Relaxed structures from a DFT study of Ge on P's site at the perfect screw dislocation in GaP (F-43m)

They can include metastable forms and reference structures, such as a clean host or a free molecule. Learned potentials proposed many of the starting structures, and made any amorphous part.

The defect in the perfect supercell (Ga288GeP287, net moment 1 μB), relaxed in r2SCAN:
576
Lattice="20.0321 -18.8864 0 20.0321 18.8864 0 0 0 15.4207" pbc="T T T"
P 20.035 -16.524 0
Ga 22.26 -15.738 0
P 15.58 -13.379 0
P 22.257 -13.377 0
Ga 17.806 -12.592 0
Ga 24.482 -12.591 0.001
P 11.129 -10.232 0
P 17.804 -10.23 0
P 24.48 -10.231 0.001
Ga 13.354 -9.445 0
Ga 20.03 -9.443 0
Ga 26.704 -9.442 0.001
P 13.354 -7.083 0
P 20.029 -7.082 0
P 26.703 -7.083 0.002
Ga 8.903 -6.296 0
Ga 15.579 -6.296 0
Ga 22.255 -6.296 0
Ga 28.929 -6.29 0.002
P 8.905 -3.935 0
P 15.579 -3.934 0
P 22.253 -3.935 0
P 28.91 -3.93 0.022
P 35.648 -3.925 0.008
Ga 31.143 -3.168 0.034
Ga 4.456 -3.147 0
Ga 11.129 -3.148 0
Ga 17.804 -3.148 0
Ga 24.48 -3.15 -0.001
P 4.455 -0.786 0
P 11.13 -0.786 0
P 17.806 -0.786 0
P 24.483 -0.788 0
P 31.155 -0.787 0.013
P 37.847 -0.785 0
Ga 0.005 0.001 0.001
Ga 6.679 0 0
Ga 13.355 0.001 0
Ga 20.032 0 0
Ga 26.711 -0.004 0
P 6.679 2.362 0
P 13.355 2.363 0
P 20.032 2.361 0
P 26.709 2.358 0
P 33.388 2.355 0
Ga 8.903 3.148 0
Ga 15.581 3.149 -0.001
Ga 22.259 3.148 0
Ga 28.936 3.143 -0.001
Ga 35.613 3.144 0
P 8.902 5.51 0
P 15.582 5.511 -0.001
P 22.258 5.509 0
P 28.935 5.506 -0.001
Ga 11.128 6.296 0.001
Ga 17.808 6.299 0
Ga 24.484 6.295 0
Ga 31.161 6.292 0
P 11.128 8.66 0
P 17.807 8.659 -0.001
P 24.484 8.656 0
Ga 13.357 9.438 0.006
Ga 20.033 9.446 0
Ga 26.709 9.443 0
P 13.358 11.8 0.005
P 20.034 11.806 0
P 26.71 11.804 0
Ga 15.582 12.603 -0.001
Ga 22.26 12.592 0
P 22.264 14.953 0
Ga 17.828 15.738 0.013
Ga 18.919 -15.74 1.927
P 18.918 -13.378 1.928
P 25.597 -13.377 1.928
Ga 14.467 -12.593 1.928
Ga 21.144 -12.591 1.928
P 14.467 -10.231 1.928
P 21.142 -10.231 1.928
P 27.821 -10.229 1.928
Ga 10.016 -9.445 1.927
Ga 16.692 -9.444 1.928
Ga 23.367 -9.443 1.928
Ga 30.046 -9.439 1.929
P 10.016 -7.083 1.927
P 16.691 -7.082 1.928
P 23.365 -7.083 1.929
P 30.047 -7.079 1.927
Ga 12.241 -6.296 1.927
Ga 18.917 -6.296 1.928
Ga 25.59 -6.296 1.929
Ga 32.274 -6.289 1.93
P 5.568 -3.934 1.928
P 12.242 -3.935 1.927
P 18.915 -3.934 1.927
P 25.576 -3.936 1.936
Ga 27.799 -3.152 1.937
Ga 34.5 -3.153 1.921
Ga 7.793 -3.148 1.928
Ga 14.466 -3.147 1.927
Ga 21.141 -3.148 1.927
P 1.119 -0.786 1.929
P 7.792 -0.787 1.928
P 14.467 -0.786 1.927
P 21.143 -0.787 1.927
P 27.82 -0.788 1.931
P 34.501 -0.789 1.927
Ga 3.342 0.001 1.928
Ga 10.017 0 1.928
Ga 16.693 0.001 1.927
Ga 23.37 -0.001 1.927
Ga 30.046 0.004 1.931
Ga 36.727 -0.003 1.925
P 3.341 2.362 1.928
P 10.017 2.362 1.928
P 16.694 2.362 1.927
P 23.37 2.36 1.927
P 30.046 2.366 1.931
P 36.726 2.359 1.928
Ga 5.565 3.149 1.928
Ga 12.242 3.149 1.928
Ga 18.92 3.149 1.927
Ga 25.597 3.146 1.927
Ga 32.275 3.143 1.927
P 12.242 5.511 1.928
P 18.92 5.51 1.927
P 25.596 5.508 1.927
P 32.274 5.507 1.927
Ga 7.789 6.298 1.928
Ga 14.469 6.293 1.929
Ga 21.146 6.297 1.927
Ga 27.822 6.294 1.927
P 14.472 8.654 1.932
P 21.146 8.657 1.927
P 27.822 8.655 1.927
Ga 16.696 9.447 1.928
Ga 23.372 9.444 1.927
P 16.696 11.807 1.927
P 23.373 11.804 1.927
Ga 18.922 12.593 1.929
Ga 25.598 12.591 1.927
P 18.94 14.953 1.937
Ga 21.159 15.74 1.933
P 32.27 -3.929 1.957
P 20.033 -16.526 3.855
Ga 22.258 -15.739 3.855
P 15.58 -13.379 3.855
P 22.257 -13.378 3.855
Ga 17.805 -12.592 3.855
Ga 24.483 -12.59 3.855
P 11.129 -10.231 3.855
P 17.804 -10.231 3.855
P 24.482 -10.23 3.855
Ga 13.354 -9.444 3.855
Ga 20.029 -9.444 3.856
Ga 26.708 -9.441 3.855
P 13.354 -7.083 3.855
P 20.028 -7.083 3.856
P 26.707 -7.081 3.855
Ga 8.904 -6.296 3.855
Ga 15.579 -6.296 3.855
Ga 22.253 -6.296 3.856
Ga 28.934 -6.293 3.855
P 8.906 -3.935 3.854
P 15.578 -3.934 3.854
P 22.246 -3.935 3.858
P 28.931 -3.933 3.857
P 35.617 -3.933 3.854
Ga 31.162 -3.151 3.869
Ga 4.459 -3.147 3.857
Ga 11.13 -3.148 3.855
Ga 17.803 -3.147 3.854
Ga 24.47 -3.148 3.86
P 4.455 -0.786 3.856
P 11.13 -0.786 3.855
P 17.805 -0.786 3.854
P 24.48 -0.787 3.856
P 31.159 -0.787 3.857
P 37.841 -0.787 3.855
Ga 0.001 -0.001 3.855
Ga 6.679 0.001 3.856
Ga 13.355 0.001 3.855
Ga 20.031 0.001 3.855
Ga 26.707 -0.001 3.856
Ga 33.387 -0.005 3.854
P 6.679 2.362 3.855
P 13.355 2.362 3.855
P 20.032 2.362 3.854
P 26.708 2.361 3.856
P 33.387 2.358 3.855
Ga 8.903 3.149 3.856
Ga 15.581 3.147 3.855
Ga 22.258 3.148 3.854
Ga 28.932 3.15 3.858
Ga 35.612 3.145 3.855
P 8.903 5.51 3.855
P 15.582 5.508 3.856
P 22.258 5.509 3.854
P 28.934 5.511 3.856
Ga 11.128 6.298 3.856
Ga 17.808 6.297 3.855
Ga 24.484 6.295 3.854
Ga 31.161 6.293 3.855
P 11.129 8.658 3.855
P 17.808 8.657 3.855
P 24.485 8.656 3.854
Ga 13.355 9.445 3.856
Ga 20.034 9.444 3.855
Ga 26.71 9.443 3.854
P 13.357 11.803 3.855
P 20.036 11.804 3.856
P 26.711 11.804 3.854
Ga 15.582 12.593 3.854
Ga 22.261 12.591 3.856
P 22.268 14.952 3.859
Ga 17.811 15.737 3.855
Ga 18.919 -15.74 5.783
P 18.919 -13.379 5.783
P 25.596 -13.377 5.783
Ga 14.467 -12.593 5.783
Ga 21.144 -12.591 5.783
P 14.466 -10.231 5.783
P 21.143 -10.23 5.783
P 27.822 -10.229 5.783
Ga 10.016 -9.445 5.783
Ga 16.691 -9.444 5.783
Ga 23.369 -9.443 5.783
P 10.017 -7.083 5.783
P 16.69 -7.083 5.783
P 23.367 -7.082 5.783
P 30.048 -7.08 5.782
Ga 12.241 -6.296 5.783
Ga 18.915 -6.295 5.783
Ga 25.593 -6.295 5.783
Ga 32.276 -6.295 5.782
P 5.572 -3.935 5.783
P 12.242 -3.934 5.783
P 18.911 -3.934 5.783
P 25.589 -3.934 5.783
P 32.277 -3.936 5.783
Ga 34.503 -3.15 5.783
Ga 7.795 -3.148 5.783
Ga 14.467 -3.147 5.783
Ga 21.134 -3.147 5.783
Ga 27.817 -3.15 5.783
P 1.116 -0.787 5.783
P 7.793 -0.787 5.783
P 14.467 -0.786 5.783
P 21.141 -0.786 5.783
P 27.82 -0.787 5.783
P 34.5 -0.788 5.783
Ga 3.341 0 5.783
Ga 10.017 0.001 5.783
Ga 16.693 0 5.783
Ga 23.368 0.001 5.783
Ga 30.047 0 5.783
Ga 36.726 -0.003 5.783
P 3.34 2.361 5.783
P 10.017 2.362 5.783
P 16.694 2.361 5.782
P 23.369 2.362 5.783
P 30.047 2.362 5.783
P 36.726 2.359 5.783
Ga 5.565 3.149 5.783
Ga 12.242 3.149 5.783
Ga 18.92 3.149 5.783
Ga 25.595 3.148 5.783
Ga 32.274 3.145 5.783
P 12.242 5.51 5.782
P 18.92 5.509 5.782
P 25.596 5.509 5.783
P 32.274 5.507 5.783
Ga 7.79 6.298 5.783
Ga 14.468 6.296 5.782
Ga 21.146 6.296 5.783
Ga 27.821 6.297 5.783
P 14.47 8.656 5.782
P 21.147 8.656 5.782
P 27.822 8.658 5.783
Ga 10.015 9.446 5.782
Ga 16.695 9.446 5.782
Ga 23.373 9.443 5.783
P 16.696 11.805 5.782
P 23.374 11.803 5.782
Ga 18.922 12.592 5.782
Ga 25.599 12.591 5.783
P 18.924 14.952 5.783
Ga 21.149 15.739 5.783
P 20.033 -16.526 7.71
Ga 22.258 -15.738 7.71
P 15.58 -13.379 7.71
P 22.258 -13.378 7.71
Ga 17.805 -12.592 7.71
Ga 24.483 -12.59 7.71
P 11.129 -10.231 7.711
P 17.804 -10.231 7.71
P 24.482 -10.229 7.71
Ga 13.354 -9.444 7.71
Ga 20.029 -9.444 7.71
Ga 26.708 -9.441 7.71
P 13.354 -7.083 7.71
P 20.028 -7.083 7.71
P 26.707 -7.081 7.71
Ga 8.904 -6.296 7.71
Ga 15.579 -6.295 7.71
Ga 22.253 -6.295 7.71
Ga 28.934 -6.293 7.71
P 8.906 -3.935 7.711
P 15.578 -3.934 7.711
P 22.246 -3.935 7.707
P 28.93 -3.933 7.708
P 35.617 -3.933 7.711
Ga 31.161 -3.151 7.696
Ga 4.459 -3.147 7.708
Ga 11.13 -3.148 7.711
Ga 17.803 -3.147 7.711
Ga 24.47 -3.148 7.706
P 4.455 -0.786 7.709
P 11.13 -0.786 7.71
P 17.805 -0.786 7.711
P 24.48 -0.787 7.709
P 31.159 -0.787 7.708
P 37.841 -0.787 7.71
Ga 0.001 -0.001 7.71
Ga 6.68 0.001 7.71
Ga 13.355 0.001 7.71
Ga 20.031 0.001 7.711
Ga 26.707 -0.001 7.71
Ga 33.387 -0.005 7.712
P 6.679 2.362 7.71
P 13.355 2.362 7.71
P 20.032 2.362 7.711
P 26.708 2.361 7.71
P 33.387 2.358 7.71
Ga 8.904 3.149 7.71
Ga 15.581 3.148 7.71
Ga 22.258 3.148 7.711
Ga 28.933 3.15 7.708
Ga 35.612 3.145 7.711
P 8.903 5.51 7.71
P 15.583 5.508 7.709
P 22.258 5.509 7.711
P 28.934 5.511 7.71
Ga 11.129 6.298 7.709
Ga 17.808 6.297 7.71
Ga 24.484 6.295 7.711
Ga 31.161 6.293 7.71
P 11.129 8.658 7.71
P 17.809 8.657 7.71
P 24.485 8.656 7.711
Ga 13.356 9.445 7.708
Ga 20.035 9.444 7.71
Ga 26.71 9.443 7.711
P 13.357 11.804 7.709
P 20.036 11.804 7.709
P 26.711 11.804 7.711
Ga 15.582 12.593 7.71
Ga 22.261 12.591 7.71
P 22.268 14.952 7.706
Ga 17.811 15.738 7.71
Ga 18.919 -15.74 9.638
P 18.919 -13.378 9.637
P 25.597 -13.377 9.637
Ga 14.467 -12.593 9.638
Ga 21.144 -12.591 9.637
P 14.467 -10.231 9.638
P 21.142 -10.23 9.637
P 27.821 -10.229 9.637
Ga 10.016 -9.445 9.638
Ga 16.692 -9.444 9.638
Ga 23.367 -9.443 9.637
Ga 30.046 -9.439 9.636
P 10.017 -7.083 9.638
P 16.691 -7.082 9.638
P 23.365 -7.083 9.637
P 30.047 -7.079 9.638
Ga 12.241 -6.296 9.638
Ga 18.917 -6.295 9.638
Ga 25.59 -6.296 9.637
Ga 32.273 -6.289 9.635
P 5.569 -3.934 9.637
P 12.242 -3.934 9.638
P 18.915 -3.934 9.638
P 25.576 -3.936 9.63
P 32.269 -3.929 9.608
Ga 27.799 -3.152 9.629
Ga 34.5 -3.153 9.644
Ga 7.793 -3.148 9.638
Ga 14.467 -3.147 9.639
Ga 21.141 -3.147 9.638
P 1.119 -0.786 9.636
P 7.792 -0.786 9.637
P 14.467 -0.785 9.638
P 21.143 -0.786 9.638
P 27.819 -0.788 9.635
P 34.501 -0.789 9.639
Ga 3.342 0.001 9.637
Ga 10.017 0.001 9.637
Ga 16.693 0.001 9.639
Ga 23.37 -0.001 9.639
Ga 30.046 0.004 9.635
Ga 36.727 -0.003 9.64
P 3.341 2.362 9.637
P 10.017 2.362 9.637
P 16.694 2.362 9.638
P 23.37 2.36 9.638
P 30.046 2.366 9.635
P 36.726 2.36 9.638
Ga 5.566 3.149 9.637
Ga 12.242 3.149 9.637
Ga 18.92 3.149 9.638
Ga 25.597 3.146 9.639
Ga 32.275 3.143 9.639
P 12.242 5.511 9.637
P 18.92 5.51 9.638
P 25.596 5.508 9.638
P 32.274 5.507 9.638
Ga 7.789 6.298 9.637
Ga 14.469 6.293 9.636
Ga 21.146 6.297 9.638
Ga 27.822 6.294 9.639
P 14.472 8.654 9.632
P 21.146 8.657 9.638
P 27.823 8.655 9.639
Ga 16.696 9.447 9.637
Ga 23.372 9.444 9.638
P 16.696 11.807 9.638
P 23.373 11.805 9.638
Ga 18.923 12.593 9.636
Ga 25.598 12.591 9.638
P 18.94 14.953 9.628
Ga 21.159 15.74 9.633
P 28.909 -3.93 11.543
Ga 31.143 -3.169 11.533
P 20.036 -16.524 11.565
Ga 22.26 -15.738 11.565
P 15.58 -13.379 11.565
P 22.258 -13.377 11.565
Ga 17.806 -12.592 11.565
Ga 24.483 -12.59 11.565
P 11.129 -10.232 11.566
P 17.805 -10.23 11.565
P 24.48 -10.23 11.565
Ga 13.354 -9.445 11.566
Ga 20.03 -9.443 11.565
Ga 26.704 -9.442 11.564
P 13.354 -7.083 11.566
P 20.029 -7.082 11.565
P 26.703 -7.083 11.564
Ga 8.904 -6.296 11.566
Ga 15.579 -6.296 11.566
Ga 22.255 -6.295 11.566
Ga 28.928 -6.29 11.563
P 8.905 -3.934 11.566
P 15.579 -3.934 11.566
P 22.253 -3.935 11.566
P 35.648 -3.924 11.557
Ga 4.456 -3.147 11.565
Ga 11.129 -3.148 11.566
Ga 17.804 -3.147 11.566
Ga 24.48 -3.15 11.566
P 4.455 -0.786 11.565
P 11.13 -0.786 11.565
P 17.806 -0.786 11.566
P 24.483 -0.788 11.565
P 31.155 -0.788 11.553
P 37.847 -0.785 11.565
Ga 0.005 0.001 11.564
Ga 6.679 0 11.565
Ga 13.355 0.001 11.566
Ga 20.032 0.001 11.566
Ga 26.711 -0.004 11.566
Ga 33.386 -0.014 11.571
P 6.679 2.362 11.565
P 13.355 2.364 11.565
P 20.032 2.362 11.566
P 26.709 2.358 11.566
P 33.388 2.355 11.566
Ga 8.903 3.148 11.565
Ga 15.581 3.149 11.566
Ga 22.259 3.148 11.566
Ga 28.936 3.143 11.567
Ga 35.613 3.144 11.566
P 8.902 5.51 11.565
P 15.582 5.511 11.565
P 22.258 5.509 11.566
P 28.935 5.506 11.566
Ga 11.128 6.297 11.564
Ga 17.808 6.299 11.566
Ga 24.484 6.295 11.566
Ga 31.161 6.292 11.566
P 11.128 8.66 11.565
P 17.808 8.659 11.565
P 24.484 8.656 11.566
Ga 13.357 9.438 11.559
Ga 20.034 9.446 11.565
Ga 26.71 9.443 11.566
P 13.358 11.8 11.559
P 20.034 11.806 11.565
P 26.711 11.804 11.566
Ga 15.582 12.603 11.566
Ga 22.26 12.593 11.565
P 22.264 14.953 11.565
Ga 17.828 15.738 11.553
Ga 18.926 -15.733 13.493
P 18.922 -13.373 13.493
P 25.593 -13.38 13.493
Ga 14.467 -12.594 13.493
Ga 21.147 -12.588 13.493
P 14.466 -10.232 13.493
P 21.144 -10.228 13.493
P 27.81 -10.238 13.493
Ga 10.016 -9.445 13.493
Ga 16.692 -9.445 13.493
Ga 23.369 -9.442 13.493
P 10.016 -7.083 13.493
P 16.691 -7.083 13.493
P 23.368 -7.082 13.493
P 30.03 -7.097 13.493
Ga 12.241 -6.296 13.493
Ga 18.917 -6.296 13.493
Ga 25.594 -6.294 13.493
Ga 32.259 -6.342 13.492
P 5.568 -3.934 13.493
P 12.242 -3.934 13.493
P 18.916 -3.935 13.493
P 25.594 -3.934 13.493
Ge 32.28 -3.908 13.493
Ga 27.827 -3.155 13.493
Ga 34.534 -3.151 13.494
Ga 7.792 -3.147 13.493
Ga 14.467 -3.147 13.493
Ga 21.142 -3.148 13.493
P 1.117 -0.786 13.493
P 7.792 -0.786 13.493
P 14.468 -0.785 13.493
P 21.144 -0.787 13.493
P 27.823 -0.791 13.493
P 34.526 -0.776 13.493
Ga 3.341 0 13.493
Ga 10.017 0.001 13.493
Ga 16.694 0.001 13.493
Ga 23.371 -0.001 13.493
Ga 30.055 -0.017 13.493
Ga 36.737 0.012 13.493
P 3.339 2.361 13.493
P 10.017 2.363 13.493
P 16.694 2.362 13.493
P 23.371 2.36 13.493
P 30.049 2.353 13.493
P 36.735 2.372 13.493
Ga 5.564 3.146 13.493
Ga 12.242 3.15 13.493
Ga 18.92 3.149 13.493
Ga 25.597 3.146 13.493
Ga 32.275 3.14 13.493
P 12.242 5.513 13.493
P 18.92 5.51 13.493
P 25.597 5.507 13.493
P 32.274 5.504 13.493
Ga 7.786 6.29 13.493
Ga 14.468 6.298 13.493
Ga 21.146 6.297 13.493
Ga 27.822 6.294 13.493
P 14.468 8.662 13.493
P 21.146 8.658 13.493
P 27.823 8.655 13.493
Ga 10.002 9.431 13.493
Ga 16.695 9.45 13.493
Ga 23.372 9.444 13.493
P 16.695 11.809 13.493
P 23.372 11.805 13.493
Ga 18.921 12.596 13.493
Ga 25.598 12.591 13.493
P 18.928 14.956 13.493
Ga 21.151 15.739 13.493
Ga 33.386 -0.014 15.415
